Relaxed structures from a DFT study of an adlayer of acac on Al/Rh-terminated RhAl(110)

They can include metastable forms and reference structures, such as a clean host or a free molecule. Learned potentials proposed many of the starting structures, and made any amorphous part.

A slab (Al32C25H35O10Rh32), relaxed in rev-vdW-DF2 with the first 32 atoms held:
134
Lattice="10.3569 0 0 -3.4523 9.7646 0 0 0 27.5" pbc="T T F"
Rh 0.863 1.221 6
Al 3.452 1.221 6
Rh 6.042 1.221 6
Al 8.631 1.221 6
Al 0 3.662 6
Rh 2.589 3.662 6
Al 5.178 3.662 6
Rh 7.768 3.662 6
Rh -0.863 6.103 6
Al 1.726 6.103 6
Rh 4.315 6.103 6
Al 6.905 6.103 6
Al -1.726 8.544 6
Rh 0.863 8.544 6
Al 3.452 8.544 6
Rh 6.042 8.544 6
Al 0 0 8.114
Rh 2.589 0 8.114
Al 5.178 0 8.114
Rh 7.768 0 8.114
Rh -0.863 2.441 8.114
Al 1.726 2.441 8.114
Rh 4.315 2.441 8.114
Al 6.905 2.441 8.114
Al -1.726 4.882 8.114
Rh 0.863 4.882 8.114
Al 3.452 4.882 8.114
Rh 6.042 4.882 8.114
Rh -2.589 7.324 8.114
Al 0 7.324 8.114
Rh 2.589 7.324 8.114
Al 5.179 7.324 8.114
Rh 7.761 3.649 10.132
Rh 0.877 1.2 10.21
Al 3.453 1.223 10.192
Rh 6.055 1.217 10.154
Al 8.613 1.205 10.223
Al 5.188 3.643 10.248
Al 0.007 3.654 10.196
Rh 2.584 3.689 10.222
Rh -0.862 6.124 10.187
Al 1.734 6.117 10.239
Rh 4.327 6.092 10.234
Al 6.893 6.11 10.217
Rh 0.852 8.53 10.183
Al 3.482 8.534 10.225
Rh 6.051 8.528 10.223
Al -1.742 8.533 10.258
Rh 9.486 2.406 12.136
Al 5.266 0.058 12.213
Rh 4.319 2.419 12.202
Rh 6.065 4.808 12.232
Al 8.591 4.798 12.188
Rh 0.798 4.948 12.217
Rh 2.6 7.362 12.223
Rh -0.823 9.738 12.224
Rh 4.446 9.692 12.228
Al 1.725 2.462 12.312
Rh 7.756 7.29 12.277
Al 3.467 4.921 12.548
Al 0.025 7.348 12.716
Al 5.191 7.312 12.812
Al -3.424 9.753 12.789
Al 6.22 2.885 13.92
O 6.966 1.123 14.038
O 1.519 2.372 14.119
H 7.392 5.657 14.075
H -1.135 9.71 14.11
H 0.896 4.864 14.246
H -2.547 7.466 14.29
O 3.526 4.668 14.365
H 4.078 0.338 14.517
H -0.771 4.143 14.496
H 3.017 8.456 14.465
O 0.017 7.387 14.614
O 0.049 0.056 14.687
O 5.271 7.082 14.72
C 7.56 6.49 14.806
C 0.249 4.236 14.915
C -0.332 9.73 14.911
C 0.764 2.856 15.037
C 7.043 0.598 15.249
O 4.951 2.463 15.221
H 1.982 6.524 15.214
O 7.389 3.459 15.307
C 3.154 8.971 15.432
H -1.955 6.225 15.453
C 6.25 6.687 15.483
C -0.218 8.348 15.463
H 2.744 0.708 15.623
C 3.214 4.817 15.597
C 0.11 0.635 15.847
H 0.121 4.784 15.859
C 2.47 6.011 16.047
H 2.195 8.969 15.982
C 0.352 1.998 16.062
H 3.856 8.409 16.059
C 4.351 2.731 16.332
C 7.615 2.724 16.35
C 7.423 1.34 16.357
H 3.193 6.684 16.529
C 3.57 3.854 16.558
H 1.733 5.755 16.817
C 6.236 6.386 16.846
C -0.369 8.23 16.841
H 5.759 9.037 16.94
H 0.065 2.422 17.023
C 6.724 9.547 17.037
H 4.831 0.774 17.144
H -2.866 8.761 17.099
H 7.166 5.924 17.173
H 7.519 0.806 17.302
H -0.504 9.186 17.348
O -0.444 5.901 17.368
C 4.508 1.762 17.485
H 8.709 4.219 17.47
C 7.985 3.408 17.625
H 3.167 3.994 17.563
C -0.439 7.098 17.718
C 5.343 6.708 17.917
O 4.376 7.5 17.855
H 10.188 0.369 17.965
H 3.564 1.672 18.043
H 7.073 3.876 18.033
H 5.268 2.139 18.189
H 8.366 2.695 18.368
C -0.526 7.426 19.201
H 5.101 5.114 19.341
C 5.649 6.069 19.265
H 6.718 5.854 19.403
H -1.252 8.229 19.399
H 0.457 7.778 19.555
H -0.801 6.526 19.764
H 5.291 6.723 20.07

A slab (Al32C25H35O10Rh32), relaxed in rev-vdW-DF2 with the first 32 atoms held:
134
Lattice="10.3569 0 0 -3.4523 9.7646 0 0 0 27.5" pbc="T T F"
Rh 0.863 1.221 6
Al 3.452 1.221 6
Rh 6.042 1.221 6
Al 8.631 1.221 6
Al 0 3.662 6
Rh 2.589 3.662 6
Al 5.178 3.662 6
Rh 7.768 3.662 6
Rh -0.863 6.103 6
Al 1.726 6.103 6
Rh 4.315 6.103 6
Al 6.905 6.103 6
Al -1.726 8.544 6
Rh 0.863 8.544 6
Al 3.452 8.544 6
Rh 6.042 8.544 6
Al 0 0 8.114
Rh 2.589 0 8.114
Al 5.178 0 8.114
Rh 7.768 0 8.114
Rh -0.863 2.441 8.114
Al 1.726 2.441 8.114
Rh 4.315 2.441 8.114
Al 6.905 2.441 8.114
Al -1.726 4.882 8.114
Rh 0.863 4.882 8.114
Al 3.452 4.882 8.114
Rh 6.042 4.882 8.114
Rh -2.589 7.324 8.114
Al 0 7.324 8.114
Rh 2.589 7.324 8.114
Al 5.179 7.324 8.114
Rh 0.855 1.213 10.199
Al 3.461 1.222 10.194
Rh 6.058 1.22 10.245
Al 8.635 1.21 10.196
Al 0.008 3.671 10.167
Rh 2.585 3.674 10.171
Rh 7.732 3.669 10.17
Rh -0.847 6.131 10.191
Al 1.749 6.108 10.232
Rh 4.337 6.085 10.217
Al 6.874 6.112 10.215
Al -1.753 8.545 10.213
Rh 0.856 8.542 10.24
Al 3.46 8.515 10.227
Rh 6.039 8.538 10.182
Al 5.173 3.674 10.254
Rh 9.371 2.545 12.115
Rh 2.458 0.048 12.19
Rh 4.252 2.488 12.197
Rh 0.875 4.89 12.205
Al 8.606 4.921 12.199
Rh 2.636 7.238 12.237
Rh 7.71 7.347 12.195
Rh 4.517 9.669 12.186
Al 1.692 2.465 12.275
Rh 6.021 4.881 12.311
Al 1.811 9.756 12.322
Al -0.031 7.3 12.682
Al 5.15 7.299 12.843
Al 6.949 2.478 12.852
Al 3.417 4.837 12.998
Al -3.413 9.755 13.028
O 0.525 9.153 13.627
O 6.385 0.762 13.746
O 0.456 1.922 13.766
H 3.883 2.03 14.113
H 5.951 4.761 14.242
H 0.883 4.413 14.305
H 7.32 6.04 14.339
O -0.618 6.878 14.445
H 2.649 8.029 14.371
O 7.594 2.901 14.647
C -0.108 9.745 14.664
H -0.818 4.198 14.768
O 5.039 7.231 14.753
O 3.515 4.46 14.872
C 6.568 5.459 14.909
O 6.821 9.371 14.899
C 6.641 0.253 14.966
C 3.673 1.382 15
C 0.341 2.457 14.98
C 0.204 3.912 15.052
H 1.65 6.235 15.194
C 2.707 8.676 15.274
H 4.57 1.441 15.639
H 2.857 1.857 15.558
H 7.074 4.787 15.594
C 5.617 6.395 15.556
C -0.804 7.542 15.553
C -0.654 8.919 15.652
C 7.638 2.315 15.789
H 1.721 8.704 15.761
C 7.262 0.978 15.949
C 0.094 0.243 15.995
C 2.935 4.701 16.015
H 3.415 8.259 15.991
C 0.315 1.637 16.078
H 0.419 4.272 16.059
C 2.115 5.939 16.141
H 2.802 6.723 16.462
H -0.912 9.4 16.594
H -2.299 6.504 16.705
H 8.708 3.915 16.799
H -0.676 5.819 16.819
C -1.23 6.761 16.76
H 7.361 0.497 16.92
H 1.369 5.859 16.94
C 5.476 6.233 16.938
O 5.142 2.868 17.041
C 8.036 3.081 17.015
H 0.352 2.095 17.065
C 3.031 3.936 17.182
H 7.023 8.213 17.175
H 5.99 5.345 17.303
C 6.859 9.286 17.293
H 7.101 3.465 17.455
C 4.053 3.047 17.623
H -1.063 7.332 17.683
H 5.822 9.397 17.653
H 8.486 2.413 17.761
O 4.121 8.002 17.82
H 2.301 4.208 17.948
C 4.768 6.941 17.961
H -2.827 9.711 18.054
H 3.714 1.215 18.677
C 3.807 2.287 18.921
H 5.134 5.291 19.37
C 4.881 6.36 19.365
H 2.901 2.607 19.454
H 4.681 2.383 19.581
H 3.938 6.527 19.902
H 5.671 6.904 19.911

A slab (Al32C25H35O10Rh32), relaxed in rev-vdW-DF2 with the first 32 atoms held:
134
Lattice="10.3569 0 0 -3.4523 9.7646 0 0 0 27.5" pbc="T T F"
Rh 0.863 1.221 6
Al 3.452 1.221 6
Rh 6.042 1.221 6
Al 8.631 1.221 6
Al 0 3.662 6
Rh 2.589 3.662 6
Al 5.178 3.662 6
Rh 7.768 3.662 6
Rh -0.863 6.103 6
Al 1.726 6.103 6
Rh 4.315 6.103 6
Al 6.905 6.103 6
Al -1.726 8.544 6
Rh 0.863 8.544 6
Al 3.452 8.544 6
Rh 6.042 8.544 6
Al 0 0 8.114
Rh 2.589 0 8.114
Al 5.178 0 8.114
Rh 7.768 0 8.114
Rh -0.863 2.441 8.114
Al 1.726 2.441 8.114
Rh 4.315 2.441 8.114
Al 6.905 2.441 8.114
Al -1.726 4.882 8.114
Rh 0.863 4.882 8.114
Al 3.452 4.882 8.114
Rh 6.042 4.882 8.114
Rh -2.589 7.324 8.114
Al 0 7.324 8.114
Rh 2.589 7.324 8.114
Al 5.179 7.324 8.114
Rh 7.764 3.644 10.141
Rh 0.87 1.196 10.223
Al 3.45 1.211 10.186
Rh 6.052 1.212 10.16
Al 8.613 1.217 10.236
Al 0.007 3.657 10.195
Rh 2.57 3.694 10.172
Al 5.191 3.656 10.226
Rh -0.863 6.127 10.186
Al 1.736 6.123 10.248
Rh 4.314 6.098 10.226
Al 6.883 6.101 10.222
Rh 0.864 8.538 10.204
Al 3.473 8.533 10.225
Rh 6.058 8.523 10.214
Al -1.732 8.537 10.263
Rh 4.259 2.488 12.156
Rh 9.474 2.46 12.151
Rh 6.011 4.805 12.238
Al 8.569 4.806 12.196
Rh 0.813 4.956 12.208
Rh 2.6 7.364 12.244
Rh 4.478 9.648 12.208
Rh -0.809 9.743 12.238
Al 5.307 0.141 12.294
Al 1.769 2.481 12.276
Rh 7.756 7.28 12.267
Al 3.443 4.908 12.742
Al 0.019 7.351 12.731
Al 5.184 7.252 12.824
Al -3.416 9.72 12.775
O 0.85 2.249 13.843
O 6.527 0.933 13.942
Al 6.003 2.843 13.934
H 7.345 5.511 14.146
H -1.161 9.76 14.123
H 0.749 4.778 14.328
H 7.767 7.316 14.283
H 2.681 8.219 14.389
H 4.042 0.338 14.563
O 3.342 4.745 14.586
O -0.063 7.398 14.63
O 5.241 7.059 14.736
O 6.879 9.654 14.688
H -0.935 4.304 14.757
C 7.505 6.369 14.843
C -0.377 9.751 14.944
C 0.443 2.75 14.975
C 0.121 4.184 15.043
C 6.808 0.365 15.118
O 7.361 3.223 15.177
C 2.93 8.742 15.338
O 4.876 2.53 15.366
H -2.021 6.14 15.52
C 6.19 6.606 15.499
C -0.302 8.357 15.483
H 1.641 6.408 15.608
H 2.713 0.727 15.667
C 0.062 0.482 15.832
C 3.022 4.778 15.825
H 3.711 8.185 15.864
C 0.241 1.866 16.021
H 0.203 4.611 16.045
H 2.04 8.732 15.992
C 7.354 1.076 16.177
C 7.585 2.456 16.196
C 2.252 5.921 16.372
C 4.255 2.707 16.477
C 3.385 3.758 16.727
H 2.973 6.643 16.784
C 6.128 6.265 16.854
C -0.459 8.227 16.859
H 0.101 2.267 17.022
H -2.876 8.573 17.036
C 6.77 9.409 17.048
H 7.525 0.511 17.093
H 5.765 8.963 17.052
H 4.777 0.734 17.208
H 1.625 5.602 17.213
H 7.016 5.733 17.193
H 8.692 3.941 17.32
O -0.751 5.908 17.355
H -0.549 9.181 17.379
C 7.979 3.122 17.475
C 4.509 1.722 17.597
H 2.963 3.827 17.73
C -0.607 7.088 17.723
O 4.367 7.553 17.817
H 7.069 3.59 17.891
C 5.241 6.657 17.901
H 0.003 0.229 17.968
H 5.352 2.071 18.215
H 8.363 2.404 18.211
H 3.632 1.639 18.254
C 5.427 5.974 19.248
C -0.643 7.408 19.211
H 6.391 5.453 19.34
H 4.619 5.235 19.379
H -1.489 8.077 19.44
H 0.278 7.931 19.518
H -0.75 6.481 19.786
H 5.325 6.714 20.054
